Relaxed crystal structures

BaPdSnSe4 (I4/mcm), relaxed in r2SCAN:
{"group": "I4/mcm", "cell": {"a": 8.011, "c": 13.584}, "sites": [["Ba", "4a", 0, 0, 0.25], ["Pd", "4d", 0, 0.5, 0], ["Sn", "4b", 0, 0.5, 0.25], ["Se", "16l", 0.1642, 0.6642, 0.124]]}

BaPdSnSe4 (I4/mcm), relaxed in r2SCAN:
{"group": "I4/mcm", "cell": {"a": 7.109, "c": 16.299}, "sites": [["Pd", "4a", 0, 0, 0.25], ["Ba", "4d", 0, 0.5, 0], ["Sn", "4b", 0, 0.5, 0.25], ["Se", "16l", 0.2038, 0.7038, 0.1522]]}

K2PdSnSe4 (I4/mcm), relaxed in r2SCAN:
{"group": "I4/mcm", "cell": {"a": 7.96, "c": 14.099}, "sites": [["K", "4a", 0, 0, 0.25], ["K", "4c", 0, 0, 0], ["Pd", "4d", 0, 0.5, 0], ["Sn", "4b", 0, 0.5, 0.25], ["Se", "16l", 0.1607, 0.6607, 0.1232]]}

K2NiSnSe4 (I4/mcm), relaxed in r2SCAN:
{"group": "I4/mcm", "cell": {"a": 7.948, "c": 13.869}, "sites": [["K", "4a", 0, 0, 0.25], ["K", "4c", 0, 0, 0], ["Ni", "4d", 0, 0.5, 0], ["Sn", "4b", 0, 0.5, 0.25], ["Se", "16l", 0.1555, 0.6555, 0.1171]]}

Na2PdSnSe4 (I4/mcm), relaxed in r2SCAN:
{"group": "I4/mcm", "cell": {"a": 7.537, "c": 13.807}, "sites": [["Na", "4a", 0, 0, 0.25], ["Na", "4c", 0, 0, 0], ["Pd", "4d", 0, 0.5, 0], ["Sn", "4b", 0, 0.5, 0.25], ["Se", "16l", 0.1727, 0.6727, 0.1235]]}

BaAu2SnSe4 (C2221), relaxed in r2SCAN:
{"group": "C222_1", "cell": {"a": 6.975, "b": 11.609, "c": 11.53}, "sites": [["Ba", "4b", 0, 0.2771, 0.25], ["Sn", "4a", -0.0142, 0, 0], ["Au", "8c", 0.4848, 0.0898, 0.092], ["Se", "8c", 0.2042, 0.1788, 0.0006], ["Se", "8c", 0.7747, 0.0137, 0.1829]]}

SrAu2SnSe4 (C2221), relaxed in r2SCAN:
{"group": "C222_1", "cell": {"a": 7.024, "b": 11.08, "c": 11.367}, "sites": [["Sr", "4b", 0, 0.2741, 0.25], ["Sn", "4a", -0.0134, 0, 0], ["Au", "8c", 0.4863, 0.0879, 0.0984], ["Se", "8c", 0.2068, 0.1853, 0.0098], ["Se", "8c", 0.7772, 0.0074, 0.1865]]}

RbCeSnSe4 (P4/nbm), relaxed in r2SCAN:
{"group": "P4/nbm", "origin": 1, "cell": {"a": 7.409, "c": 8.274}, "sites": [["Ce", "2a", 0, 0, 0], ["Rb", "2b", 0, 0, 0.5], ["Sn", "2c", 0, 0.5, 0], ["Se", "8m", 0.1867, 0.6867, 0.198]]}

BaAu2SnSe4 (Pban), relaxed in r2SCAN:
{"group": "Pban", "origin": 1, "cell": {"a": 8.275, "b": 8.49, "c": 6.928}, "sites": [["Sn", "2a", 0, 0, 0], ["Ba", "2b", 0.5, 0, 0], ["Au", "4h", 0.1762, 0, 0.5], ["Se", "8m", 0.1822, 0.171, 0.2188]]}

BaAu2SnSe4 (P-421c), relaxed in r2SCAN:
{"group": "P-42_1c", "cell": {"a": 7.373, "c": 8.648}, "sites": [["Sn", "2a", 0, 0, 0], ["Ba", "2b", 0, 0, 0.5], ["Au", "4d", 0, 0.5, 0.3439], ["Se", "8e", 0.2218, 0.1768, 0.1699]]}

BaAu2SnSe4 (P422), relaxed in r2SCAN:
{"group": "P422", "cell": {"a": 8.132, "c": 6.98}, "sites": [["Ba", "1a", 0, 0, 0], ["Ba", "1d", 0.5, 0.5, 0.5], ["Sn", "2e", 0.5, 0, 0], ["Au", "4n", 0.3158, 0, 0.5], ["Se", "8p", 0.3203, 0.1814, 0.2224]]}
